Relaxed structures: amorphous SiO2/HfO2 with an oxide layer of 50% Al and 50% Ce

Each slab has the added oxide between SiO2 below and HfO2 above. Learned potentials melted, quenched and relaxed it. DFT then relaxed only its middle, for up to 12 steps.

A slab (Al4Ce4Hf24O110Si24), relaxed in r2SCAN:
166
Lattice="10.5 0 0 0 10.5 0 0 0 29" pbc="T T F"
O 8.543 4.627 5.329
O 1.223 1.496 5.36
O 0.797 4.043 5.353
O 10.306 6.548 5.351
O 3.434 2.932 5.644
O 5.775 4.204 5.59
O 0.224 9.252 5.689
Si 10.056 5 5.833
Si 1.808 2.898 5.969
Si 1.114 0.074 6.141
Si 7.151 4.893 6.153
O 6.842 6.506 6.185
O 2.092 7.518 6.181
Si 0.482 7.724 6.233
O 2.669 10.062 6.195
Si 4.738 3.371 6.547
O 4.549 8.046 6.491
Si 3.081 8.616 6.829
Si 5.918 7.465 7.122
O 5.706 2.26 7.317
O 0.391 0.531 7.51
O 10.038 4.964 7.465
O 1.788 3.089 7.607
O 7.397 4.171 7.6
O 6.677 8.809 7.604
O 8.363 1.619 7.695
O 4.088 4.281 7.743
O 0.072 7.45 7.809
Si 7.131 2.637 8.084
Si 9.507 0.617 8.317
O 5.611 6.534 8.414
O 2.691 8.867 8.394
O 8.942 9.605 8.422
Si 2.647 4.184 8.479
O 1.87 5.605 8.469
Si 0.286 5.98 8.489
Si 7.537 9.067 8.95
O 9.894 1.28 9.698
O 6.794 2.443 9.695
Si 3.128 8.413 9.846
O 6.754 10.312 9.787
O 3.009 3.611 9.91
O 7.33 7.772 9.909
O 10.373 5.874 10.017
Si 5.906 6.938 9.969
O 4.441 1.249 10.167
O 4.634 8.072 10.208
Si 6.068 1.142 10.432
O 1.844 1.497 10.723
Si 3.273 2.261 10.783
Si 0.252 1.856 10.926
O 2.092 8.191 10.949
O 10.469 3.466 10.985
O 5.753 5.803 11.044
Si 0.24 5.023 11.388
O 1.74 5.083 12.009
O 6.207 1.344 12.07
O 10.143 1.066 12.159
O 3.778 2.833 12.193
O 9.688 5.68 12.421
Ce 6.186 4.098 12.626
Ce 3.096 7.08 12.809
O 1.314 2.333 13.593
Hf 2.587 3.804 13.621
Si 9.449 6.783 13.629
O 7.957 7.372 13.567
Si 5.837 0.839 13.651
Si 10.406 1.498 13.715
O 7.581 4.529 13.83
O 4.565 4.641 13.804
O 4.899 7.317 13.833
O 0.175 7.816 13.789
O 4.229 0.562 13.877
O 2.597 8.977 13.93
O 6.675 10.022 13.931
O 9.296 2.575 14.085
O 2.422 5.906 14.287
O 10.412 0.125 14.523
O 6.214 2.169 14.551
Hf 6.564 8.215 14.779
Al 0.865 9.207 14.751
Si 3.498 9.994 14.901
Al 9.079 4.012 15.008
O 9.665 5.819 14.992
O 2.728 3.638 15.595
O 4.736 9.382 15.751
Ce 4.133 5.706 15.883
O 2.213 10.278 15.859
Si 6.48 2.665 16.145
O 8.017 8.311 16.14
O 7.871 3.527 16.236
Al 0.271 6.589 16.261
O 0.533 8.381 16.338
O 10.303 3.783 16.389
O 5.546 7.176 16.493
O 5.322 3.698 16.612
O 1.791 5.869 16.752
O 6.611 1.459 17.17
Hf 1.636 3.919 17.282
O 9.828 6.059 17.698
O 0.04 0.396 17.788
Hf 4.989 9.004 17.828
Ce 8.922 9.2 17.76
Hf 1.724 9.65 17.86
O 3.619 0.007 18.004
Hf 8.92 4.105 18.036
O 3.816 5.089 18.03
O 3.092 8.018 18.172
O 6.827 9.741 18.178
O 6.94 4.932 18.261
O 2.693 2.662 18.412
Al 5.314 4.111 18.459
O 0.216 3.371 18.842
O 0.468 8.449 18.945
O 8.409 2.447 19.046
Hf 6.86 1.075 19.217
O 5.337 2.551 19.298
O 5.353 7.638 19.298
Hf 3.53 6.5 19.446
O 8.464 7.756 19.355
Hf 3.596 1.365 19.489
Hf 10.293 1.478 19.46
Hf 6.969 6.457 19.552
Hf 10.35 6.702 19.55
O 8.73 0.134 19.898
O 1.691 0.339 19.85
O 1.674 5.743 19.895
O 5.206 0.049 20
O 5.174 5.229 20.032
O 8.797 5.272 19.986
O 3.447 1.303 21.605
O 6.952 1.304 21.605
O 10.441 1.307 21.61
O 3.456 6.558 21.61
O 6.951 6.557 21.614
O 10.45 6.559 21.619
O 3.451 4.03 21.796
O 6.95 4.029 21.805
O 10.448 4.033 21.808
O 3.447 9.278 21.804
O 6.95 9.276 21.806
O 10.446 9.279 21.811
Hf 1.701 5.149 22.094
Hf 5.201 5.147 22.093
Hf 8.698 5.148 22.1
Hf 1.697 10.396 22.093
Hf 5.199 10.392 22.087
Hf 8.697 10.396 22.094
Hf 3.449 2.561 23.187
Hf 6.947 2.556 23.191
Hf 10.447 2.56 23.195
Hf 3.449 7.809 23.197
Hf 6.948 7.809 23.201
Hf 10.448 7.812 23.204
O 1.696 1.268 23.561
O 5.199 1.264 23.556
O 8.694 1.265 23.567
O 1.702 3.709 23.616
O 5.196 3.706 23.617
O 8.696 3.707 23.624
O 1.707 6.517 23.569
O 5.2 6.514 23.57
O 8.697 6.516 23.576
O 1.698 8.96 23.625
O 5.198 8.958 23.62
O 8.696 8.96 23.628

A slab (Al4Ce4Hf24O110Si24), relaxed in r2SCAN:
166
Lattice="10.5 0 0 0 10.5 0 0 0 29" pbc="T T F"
O 4.267 8.167 5.2
O 4.216 2.88 5.328
O 5.078 5.465 5.254
O 3.462 0.288 5.443
O 9.48 2.924 5.64
O 1.594 2.156 5.722
O 6.843 3.628 5.692
O 1.657 8.867 5.839
Si 5.203 6.975 5.879
Si 3.172 1.799 5.999
Si 5.261 3.991 5.953
O 6.788 7.422 5.981
Si 3.259 9.254 5.95
O 10.28 0.239 6.075
O 8.656 5.58 6.163
O 9.494 8.159 6.211
Si 0.085 1.847 6.271
Si 8.335 3.964 6.267
Si 8.275 7.118 6.643
Si 0.212 9.227 6.562
O 4.516 6.729 7.319
O 3.715 9.208 7.521
O 3.427 1.845 7.61
O 4.916 3.97 7.566
O 8.313 3.641 7.848
O 0.013 2.103 7.873
O 0.502 9.185 8.181
O 8.092 7.309 8.263
Si 3.869 7.798 8.318
Si 4.4 2.756 8.539
Si 9.313 2.744 8.741
O 2.362 7.375 8.746
O 5.733 1.923 8.934
O 10.408 6.843 9.349
Si 0.991 8.049 9.259
O 3.182 3.375 9.539
O 8.344 1.735 9.598
O 4.879 8.038 9.564
Si 8.82 6.97 9.66
O 10.469 3.444 9.807
O 6.508 10.173 9.875
Si 6.789 1.254 9.976
Si 1.676 3.238 10.229
O 8.215 5.593 10.283
Si 5.406 9.178 10.613
O 8.59 8.189 10.685
O 1.229 8.755 10.674
O 1.562 1.746 10.811
O 4.105 9.997 11.111
O 6.548 1.768 11.477
O 1.611 4.264 11.508
Si 7.766 5.29 11.826
O 6.247 8.468 11.818
Ce 2.059 10.331 11.77
O 6.183 4.864 11.872
Si 7.84 8.185 12.143
Ce 10.063 2.476 12.32
O 8.687 4.122 12.463
O 10.458 0.51 12.552
O 7.97 6.649 12.672
O 3.833 3.968 12.837
Si 2.237 4.146 13.041
Si 6.653 1.571 13.098
O 8.489 9.218 13.143
Si 5.362 4.353 13.185
O 8.253 1.52 13.47
O 5.871 0.295 13.621
O 1.415 2.882 13.657
O 6.12 3.001 13.694
O 1.922 5.486 13.853
O 2.619 10.405 13.85
Al 9.078 0.023 14.149
O 5.534 5.371 14.416
O 4.42 8.493 14.515
O 1.87 7.965 14.564
Al 6.058 9.452 14.738
Si 2.949 9.146 14.821
O 6.697 7.818 14.919
O 10.483 0.326 15.174
Si 1.969 6.445 15.167
Al 5.047 6.888 15.223
O 7.794 10.272 15.453
Ce 1.645 1.393 15.805
Ce 7.447 3.897 15.875
O 3.425 6.308 15.895
O 6.462 2.038 16.135
O 9.144 2.871 16.245
O 0.773 6.153 16.172
O 3.179 2.585 16.26
O 8.381 6.016 16.35
O 2.894 9.83 16.269
Al 7.267 7.353 16.496
O 5.642 9.945 16.475
Si 6.866 0.552 16.57
O 5.623 6.888 16.954
Hf 9.965 6.344 17.61
O 5.175 4.37 17.931
O 8.028 8.124 17.901
O 0.209 8.266 17.888
O 7.738 0.648 17.969
O 2.549 0.993 18.095
O 10.381 0.951 18.075
O 7.721 4.02 18.055
O 10.399 4.426 18.113
O 2.643 4.53 18.124
Hf 3.984 6.094 18.133
Hf 3.942 9.906 18.106
O 5.085 1.118 18.228
O 3.126 7.971 18.193
Hf 3.917 2.794 18.279
Hf 9.327 2.75 18.37
Hf 9.423 9.706 18.498
O 5.588 9.459 19.376
O 0.363 6.366 19.537
Hf 1.351 4.537 19.638
Hf 6.551 4.52 19.587
O 5.482 6.345 19.559
Hf 1.597 8.014 19.578
Hf 1.351 1.001 19.688
Hf 6.519 1.001 19.682
Hf 6.836 7.868 19.665
O 0.279 2.737 19.873
O 5.522 2.79 19.924
O 0.307 9.701 19.95
O 8.088 2.45 20.025
O 2.807 2.703 20.04
O 7.99 6.15 20.038
O 2.867 9.796 20.006
O 2.829 6.199 20.058
O 8.108 9.648 20.085
O 1.685 0.938 21.72
O 6.934 0.935 21.721
O 1.685 4.436 21.722
O 6.932 4.438 21.722
O 1.684 7.938 21.72
O 6.935 7.933 21.72
O 4.212 0.938 21.921
O 9.465 0.934 21.92
O 4.212 4.44 21.921
O 9.462 4.432 21.921
O 4.213 7.938 21.919
O 9.463 7.935 21.918
Hf 3.102 2.688 22.205
Hf 8.351 2.683 22.206
Hf 3.101 6.189 22.206
Hf 8.352 6.184 22.205
Hf 3.102 9.687 22.205
Hf 8.353 9.686 22.205
Hf 0.441 0.933 23.308
Hf 5.687 0.936 23.308
Hf 0.438 4.432 23.308
Hf 5.687 4.437 23.309
Hf 0.437 7.933 23.307
Hf 5.69 7.936 23.307
O 1.736 2.685 23.678
O 4.542 2.689 23.733
O 6.982 2.685 23.677
O 9.795 2.683 23.733
O 1.736 6.187 23.679
O 4.545 6.19 23.732
O 6.986 6.188 23.68
O 9.795 6.184 23.73
O 1.736 9.685 23.678
O 4.544 9.686 23.732
O 6.985 9.688 23.677
O 9.795 9.684 23.732

A slab (Al4Ce4Hf24O110Si24), relaxed in r2SCAN:
166
Lattice="10.5 0 0 0 10.5 0 0 0 29" pbc="T T F"
O 6.141 0.869 5.176
O 4.824 8.987 5.297
O 6.362 3.542 5.402
O 5.346 5.989 5.354
O 8.602 1.873 5.463
O 3.577 0.885 5.796
Si 7.016 2.098 5.803
Si 4.957 0.007 5.904
O 0.947 1.643 5.936
O 10.083 3.88 5.926
O 1.465 5.712 6.03
O 9.335 6.486 5.987
Si 5.143 7.518 5.964
Si 9.977 2.309 6.271
Si 5.979 4.816 6.332
O 6.708 7.78 6.444
Si 10.425 5.354 6.482
Si 2.174 0.802 6.617
O 1.809 9.721 6.588
O 3.753 7.246 6.827
Si 7.979 6.825 6.862
O 7.331 5.355 7.051
Si 2.366 6.455 7.181
O 6.782 2.084 7.415
O 5.356 10.391 7.501
O 5.014 4.557 7.613
O 1.222 7.476 7.726
O 9.706 1.882 7.818
Si 1.21 9.049 7.936
O 10.347 5.186 8.097
O 2.41 1.189 8.213
O 8.545 7.534 8.182
O 10.334 9.829 8.211
Si 6.513 0.741 8.272
O 2.702 5.34 8.308
O 7.905 10.429 8.291
Si 9.359 0.531 8.652
Si 4.13 4.897 8.929
O 1.915 9.465 9.329
Si 3.121 0.014 9.359
O 4.642 6.344 9.525
O 5.843 1.3 9.634
O 4.306 9.259 9.564
Si 0.012 5.072 9.68
O 4.224 3.57 9.841
Si 8.485 7.3 9.851
O 10.077 3.584 10.037
O 9.335 1.045 10.18
O 7.138 6.466 10.213
O 9.678 6.319 10.275
Si 4.254 7.775 10.268
O 1.42 5.257 10.428
O 3.449 1.073 10.527
Si 4.704 2.123 10.488
Si 9.157 2.534 10.804
O 2.758 7.541 10.777
O 7.681 3.143 10.877
O 8.552 8.495 11.06
Si 2.046 6.288 11.48
O 5.271 7.692 11.553
Si 6.4 6.523 11.656
O 5.236 2.42 11.966
Al 6.576 3.483 12.133
O 5.859 5.101 12.226
O 9.676 2.389 12.335
O 3.122 5.362 12.279
O 1.025 6.958 12.496
Si 8.263 8.355 12.712
O 7.456 6.95 12.812
O 7.235 9.504 13.34
O 9.952 4.812 13.49
Si 9.336 3.352 13.562
O 7.635 3.556 13.661
O 9.504 8.194 13.795
Ce 4.07 5.378 14.077
Hf 0.344 6.411 14.205
O 3.9 7.346 14.507
O 9.765 2.546 14.868
Si 6.73 9.692 14.898
O 5.257 3.173 14.965
O 1.917 5.416 15.01
Al 6.757 4.061 15.154
O 7.123 0.738 15.391
O 6.01 5.608 15.531
O 1.205 8.14 15.508
O 5.187 9.552 15.514
O 2.474 2.61 15.847
O 7.613 8.666 15.787
O 9.58 6.29 15.976
Hf 3.151 8.451 15.97
Hf 9.601 8.459 15.959
Hf 8.642 1.722 16.232
Al 4.154 2.746 16.212
O 7.75 3.754 16.58
O 9.521 10.463 16.562
Ce 1.667 4.218 16.84
O 3.942 4.372 17.038
O 3.039 10.08 17.172
O 10.253 3.155 17.45
O 3.857 7.294 17.54
O 4.531 1.853 17.681
Hf 9.137 5.09 17.672
Ce 5.55 5.625 17.665
Ce 5.583 10.393 17.737
O 9.992 8.322 17.924
O 7.572 6.316 18.044
O 7.684 1.339 18.066
O 0.47 5.729 18.194
O 7.313 9.252 18.534
O 0.543 0.734 18.59
Hf 9.181 10.215 18.686
Al 2.138 10.439 18.656
O 2.089 3.361 19.077
O 5.717 3.841 19.259
O 1.929 8.833 19.345
O 4.654 9.466 19.277
Hf 0.211 2.571 19.421
O 8.942 3.783 19.423
Hf 0.427 7.387 19.528
Hf 3.978 2.559 19.554
Hf 7.311 2.593 19.636
Hf 7.653 7.634 19.645
Hf 3.713 7.761 19.591
O 5.638 6.781 19.853
O 2.687 1.008 19.965
O 5.689 1.323 20.052
O 9.115 1.262 20.113
O 9.195 6.346 20.059
O 2.233 6.427 20.096
O 9.29 8.896 20.163
O 0.458 2.367 21.701
O 3.952 2.369 21.699
O 7.46 2.366 21.698
O 0.457 7.616 21.696
O 3.952 7.618 21.695
O 7.46 7.617 21.693
O 0.463 5.088 21.891
O 3.96 5.092 21.89
O 7.462 5.09 21.885
O 0.461 10.34 21.89
O 3.96 10.344 21.89
O 7.461 10.341 21.891
Hf 2.21 0.961 22.183
Hf 5.711 0.958 22.182
Hf 9.212 0.958 22.183
Hf 2.21 6.209 22.182
Hf 5.712 6.208 22.177
Hf 9.213 6.207 22.178
Hf 0.461 3.623 23.285
Hf 3.96 3.626 23.282
Hf 7.462 3.624 23.278
Hf 0.46 8.871 23.28
Hf 3.959 8.875 23.28
Hf 7.461 8.871 23.278
O 5.71 2.334 23.65
O 5.71 7.582 23.645
O 9.21 7.58 23.648
O 2.209 2.333 23.655
O 9.211 2.331 23.653
O 2.213 4.775 23.712
O 5.713 4.774 23.705
O 9.21 4.774 23.707
O 2.208 7.583 23.651
O 2.211 10.024 23.709
O 5.71 10.023 23.708
O 9.211 10.021 23.71

A slab (Al4Ce4Hf24O110Si24), relaxed in r2SCAN:
166
Lattice="10.5 0 0 0 10.5 0 0 0 29" pbc="T T F"
O 1.266 4.502 5.275
O 0.423 7.21 5.384
O 9.204 5.132 5.452
O 2.024 1.841 5.601
O 6.231 4.824 5.64
O 7.524 7.031 5.709
O 1.295 9.807 5.668
Si 0.225 5.643 5.84
O 9.134 9.117 5.823
O 6.347 9.361 5.79
O 3.734 3.728 5.984
Si 7.704 5.474 6.047
Si 2.143 3.384 6.104
Si 0.193 8.676 6.109
O 3.873 10.435 6.192
Si 2.305 0.413 6.334
Si 7.675 8.526 6.27
Si 4.957 4.532 6.669
Si 5.14 9.681 6.865
O 4.251 5.845 7.307
O 0.579 5.734 7.434
O 1.551 3.405 7.646
O 7.866 5.01 7.595
O 4.654 8.32 7.605
O 0.396 8.59 7.7
O 2.048 0.667 7.918
O 5.615 3.677 7.885
O 7.579 8.41 7.896
O 5.914 10.472 8.067
O 7.849 2.363 8.335
Si 7.139 3.821 8.415
Si 4.088 7.032 8.395
Si 1.022 4.642 8.558
O 2.556 7.418 8.745
Si 7.001 9.549 8.89
Si 1.189 8.236 9.048
O 8.197 0.025 9.379
Si 2.063 0.516 9.508
O 2.303 4.929 9.594
O 10.365 4.6 9.694
O 4.894 6.759 9.725
Si 7.733 1.524 9.772
O 7.057 4.38 9.939
O 0.189 7.241 9.946
O 1.477 9.564 9.892
O 4.112 3.134 9.99
O 3.579 0.604 10.075
O 6.155 1.473 10.138
O 1.085 1.696 10.099
O 6.415 8.846 10.195
Si 4.647 1.726 10.59
Si 10.289 5.873 10.738
Si 3.183 4.199 10.757
Si 5.589 7.653 10.885
O 8.489 2.04 11.103
Si 7.303 5.184 11.31
O 8.851 5.617 11.414
O 6.564 6.58 11.568
Si 1.105 2.061 11.676
O 2.235 3.282 11.795
O 3.994 5.132 11.771
O 4.666 8.31 11.972
O 0.742 5.875 12.091
O 4.631 1.816 12.18
O 1.324 0.685 12.436
O 6.74 4.233 12.537
O 0.065 2.922 12.608
O 1.899 8.228 12.664
Al 5.059 4.76 13.113
Al 3.501 8.714 13.104
Ce 8.471 2.487 13.216
Si 0.856 7.129 13.165
O 9.981 7.83 13.644
O 3.534 10.361 13.729
Al 1.828 0.243 14.027
O 9.413 0.744 14.147
Hf 4.362 1.717 14.112
O 6.502 1.72 14.121
O 3.948 3.707 14.085
Ce 1.533 3.976 14.152
O 5.416 6.017 14.243
O 1.501 6.295 14.476
O 9.762 4.479 14.591
O 3.639 7.972 14.709
O 2.208 1.828 14.768
Ce 9.438 9.326 15.147
O 1.313 9.48 15.197
Si 4.698 6.901 15.321
O 7.601 9.99 15.773
O 8.377 2.795 15.851
Hf 6.959 1.329 16.012
O 4.944 1.425 16.117
Si 9.559 3.893 16.094
Hf 1.918 7.685 16.06
O 0.585 3.28 16.254
O 3.562 6.124 16.348
O 5.585 7.661 16.434
O 0.058 7.328 16.768
O 10.303 10.247 17.35
Ce 1.155 1.523 17.481
O 9.423 4.753 17.506
O 3.025 2.946 17.696
O 3.02 0.28 17.774
O 6.524 2.697 17.892
O 2.769 8.031 17.875
O 6.593 0.357 18.024
O 6.252 5.612 18
Hf 4.665 6.787 18.011
Hf 4.589 1.631 18.137
O 9.479 2.023 18.287
Hf 9.834 6.722 18.578
Al 7.793 1.689 18.801
O 8.338 8.328 18.879
Hf 6.331 4.221 19.322
O 4.925 8.352 19.267
Hf 6.633 9.354 19.334
Hf 2.957 9.484 19.276
Hf 9.953 9.749 19.252
Hf 9.77 3.783 19.416
Hf 2.755 4.061 19.358
O 0.487 8.112 19.383
O 1.127 2.896 19.465
O 0.84 5.444 19.52
O 4.602 3.066 19.623
O 1.218 0.181 19.739
O 4.262 5.589 19.699
O 4.573 0.303 19.796
O 8.406 5.569 19.767
O 8.156 0.284 19.88
O 7.934 3.022 19.951
O 2.85 4.372 21.445
O 6.354 4.363 21.448
O 9.85 4.367 21.445
O 2.845 9.618 21.445
O 6.351 9.614 21.45
O 9.841 9.617 21.448
O 2.85 1.642 21.646
O 9.848 1.642 21.649
O 2.848 6.894 21.63
O 6.347 6.888 21.638
O 9.845 6.891 21.635
O 6.351 1.639 21.653
Hf 1.097 0.528 21.934
Hf 4.598 0.528 21.94
Hf 8.099 0.525 21.941
Hf 1.097 5.777 21.923
Hf 4.596 5.775 21.928
Hf 8.097 5.772 21.928
Hf 2.85 3.114 23.031
Hf 6.352 3.11 23.035
Hf 9.852 3.113 23.033
Hf 2.846 8.358 23.024
Hf 6.348 8.355 23.028
Hf 9.846 8.356 23.027
O 1.099 4.402 23.396
O 4.597 4.401 23.4
O 8.102 4.4 23.403
O 1.093 9.647 23.399
O 4.593 9.646 23.402
O 8.096 9.644 23.408
O 1.101 1.962 23.462
O 4.599 1.962 23.467
O 8.101 1.959 23.469
O 1.098 7.206 23.45
O 4.595 7.206 23.454
O 8.097 7.204 23.455

A slab (Al4Ce4Hf24O110Si24), relaxed in r2SCAN:
166
Lattice="10.5 0 0 0 10.5 0 0 0 29" pbc="T T F"
O 4.432 2.27 5.181
O 1.666 3.479 5.298
O 6.175 0.134 5.467
O 9.395 3.806 5.526
O 7.003 2.709 5.599
Si 5.783 1.675 5.909
Si 3.135 2.977 5.915
O 8.606 9.774 5.85
O 7.207 5.324 6.141
O 6.801 7.912 6.123
Si 0.353 3.848 6.25
O 0.163 8.031 6.173
Si 7.929 3.869 6.252
Si 7.053 9.508 6.293
O 0.58 0.2 6.407
O 3.737 4.37 6.48
O 2.503 6.864 6.626
Si 10.016 9.482 6.59
O 2.725 1.775 6.92
O 0.433 5.36 6.866
Si 6.63 6.561 7.028
Si 0.928 6.899 7.079
Si 3.577 5.791 7.225
O 5.041 6.431 7.317
Si 1.262 1.297 7.41
O 0.365 2.667 7.396
O 5.627 1.62 7.543
O 8.175 3.65 7.839
O 6.676 9.743 7.866
O 9.646 9.429 8.158
O 7.392 6.573 8.473
Si 6.426 0.661 8.601
O 0.65 7.372 8.635
O 2.892 5.455 8.657
O 1.536 0.612 8.838
O 7.923 1.244 8.863
Si 7.886 2.853 9.198
Si 10.239 8.482 9.335
O 6.494 3.49 9.734
O 9.672 5.286 9.79
Si 8.354 6.322 9.788
O 5.569 0.389 9.918
O 1.017 3.162 9.871
Si 1.684 1.686 10.138
O 9.015 7.769 10.134
O 3.315 1.85 10.269
O 4.805 5.584 10.319
Si 3.195 5.846 10.264
O 0.783 9.161 10.339
O 8.99 2.895 10.398
Si 10.251 3.957 10.542
O 2.84 7.447 10.532
Si 6.073 4.709 10.786
Si 4.338 0.739 10.858
O 7.368 5.699 10.895
Si 2.137 8.755 11.146
O 3.359 9.925 11.164
O 1.073 1.13 11.524
O 2.41 5.076 11.453
O 5.8 3.975 12.149
O 10.431 3.955 12.162
O 4.895 1.207 12.309
O 1.55 8.935 12.651
Ce 9.628 1.788 12.908
Al 5.001 2.852 13.124
O 6.542 7.692 13.122
O 3.255 2.849 13.238
Ce 2.675 0.502 13.358
Ce 1.813 4.313 13.515
O 3.827 7.523 13.607
O 9.221 0.005 14.031
O 0.935 1.93 13.987
O 8.182 2.891 14.012
O 9.022 7.497 14.081
Si 7.49 7.037 14.245
Al 5.279 8.29 14.165
Hf 0.136 8.637 14.272
O 7.389 5.43 14.445
O 1.298 6.964 14.504
O 4.669 9.887 14.548
O 5.641 3.332 14.695
Si 2.915 6.953 14.801
Si 7.182 3.869 14.882
O 3.289 5.349 14.91
O 1.543 10.118 14.854
O 6.614 7.791 15.542
O 3.594 1.359 15.595
O 6.494 0.704 15.732
O 1.835 3.398 15.707
Si 4.898 0.342 15.885
Hf 8.433 0.311 16.055
Hf 1.424 1.315 16.131
O 3.301 7.763 16.112
O 9.951 9.153 16.116
O 9.948 1.689 16.282
O 7.509 3.735 16.459
Ce 3.623 3.817 16.731
O 4.655 10.028 17.289
Al 6.832 7.987 17.357
O 7.898 9.47 17.547
O 1.777 10.268 17.499
O 4.939 2.07 17.746
O 8.357 7.024 17.735
O 8.156 1.53 17.861
O 1.355 2.251 17.962
O 5.243 7.534 18.031
O 1.367 7.573 18.024
Hf 9.99 8.375 17.964
Hf 3.335 8.472 17.968
Hf 9.866 2.898 18.135
O 2.638 4.881 18.121
Hf 6.582 3.149 18.173
O 5.398 4.734 18.46
O 10.434 4.821 18.576
O 8.213 3.913 19.087
O 10.01 9.876 19.201
Hf 4.819 0.585 19.299
Hf 1.554 0.68 19.317
Hf 1.466 5.979 19.261
Hf 8.066 0.232 19.427
Hf 8.518 5.828 19.388
Al 5.097 6.263 19.378
O 3.216 9.788 19.535
O 6.385 9.809 19.585
O 3.364 6.939 19.682
O 6.593 1.852 19.836
O 10.165 1.883 19.801
O 10.113 7.079 19.808
O 3.172 1.804 19.862
O 6.756 6.719 19.892
O 1.434 0.621 21.465
O 4.936 0.625 21.465
O 8.442 0.621 21.466
O 1.433 5.871 21.466
O 4.932 5.874 21.464
O 8.442 5.873 21.466
O 1.434 3.15 21.661
O 8.431 3.15 21.663
O 4.931 3.152 21.658
O 1.431 8.399 21.665
O 4.93 8.401 21.661
O 8.428 8.399 21.664
Hf 3.182 2.038 21.949
Hf 6.68 2.04 21.95
Hf 10.183 2.036 21.949
Hf 3.18 7.289 21.951
Hf 6.679 7.288 21.952
Hf 10.18 7.286 21.952
Hf 4.931 4.624 23.049
Hf 8.435 4.623 23.05
Hf 1.434 4.623 23.05
Hf 1.431 9.874 23.051
Hf 4.931 9.874 23.05
Hf 8.432 9.873 23.051
O 3.181 0.669 23.421
O 6.683 0.668 23.42
O 10.183 0.667 23.423
O 3.181 5.919 23.423
O 6.683 5.917 23.421
O 10.184 5.918 23.425
O 3.183 3.477 23.475
O 6.679 3.478 23.474
O 10.183 3.477 23.473
O 3.182 8.729 23.476
O 6.677 8.727 23.478
O 10.179 8.726 23.475
